Relaxed crystal structures

NiMnFeO4 (Imma), relaxed in r2SCAN:
{"group": "Imma", "cell": {"a": 5.892, "b": 5.994, "c": 8.09}, "sites": [["Ni", "4c", 0.25, 0.25, 0.25], ["Mn", "4a", 0, 0, 0], ["Fe", "4e", 0, 0.25, 0.6336], ["O", "8h", 0, 0.0146, 0.2342], ["O", "8i", 0.2359, 0.25, 0.998]]}

NiMnFeS4 (Imma), relaxed in r2SCAN:
{"group": "Imma", "cell": {"a": 6.98, "b": 6.93, "c": 9.837}, "sites": [["Ni", "4c", 0.25, 0.25, 0.25], ["Mn", "4a", 0, 0, 0], ["Fe", "4e", 0, 0.25, 0.6279], ["S", "8h", 0, 0.0169, 0.2454], ["S", "8i", 0.2383, 0.25, 0.0098]]}

MgMnTiO4 (Imma), relaxed in r2SCAN:
{"group": "Imma", "cell": {"a": 6.006, "b": 5.935, "c": 8.771}, "sites": [["Mg", "4e", 0, 0.25, 0.6118], ["Mn", "4a", 0, 0, 0], ["Ti", "4c", 0.25, 0.25, 0.25], ["O", "8h", 0, 0.0251, 0.2525], ["O", "8i", 0.2419, 0.25, 0.0281]]}

MgMnSiO4 (Imma), relaxed in r2SCAN:
{"group": "Imma", "cell": {"a": 5.684, "b": 5.784, "c": 8.658}, "sites": [["Mg", "4e", 0, 0.25, 0.607], ["Mn", "4a", 0, 0, 0], ["Si", "4c", 0.25, 0.25, 0.25], ["O", "8h", 0, 0.0358, 0.2508], ["O", "8i", 0.2527, 0.25, 0.0497]]}

MnAl2O4 (Imma), relaxed in r2SCAN:
{"group": "Imma", "cell": {"a": 5.876, "b": 5.657, "c": 8.263}, "sites": [["Al", "4e", 0, 0.25, 0.6121], ["Mn", "4a", 0, 0, 0], ["Al", "4c", 0.25, 0.25, 0.25], ["O", "8h", 0, 0.0139, 0.258], ["O", "8i", 0.2618, 0.25, 0.0212]]}
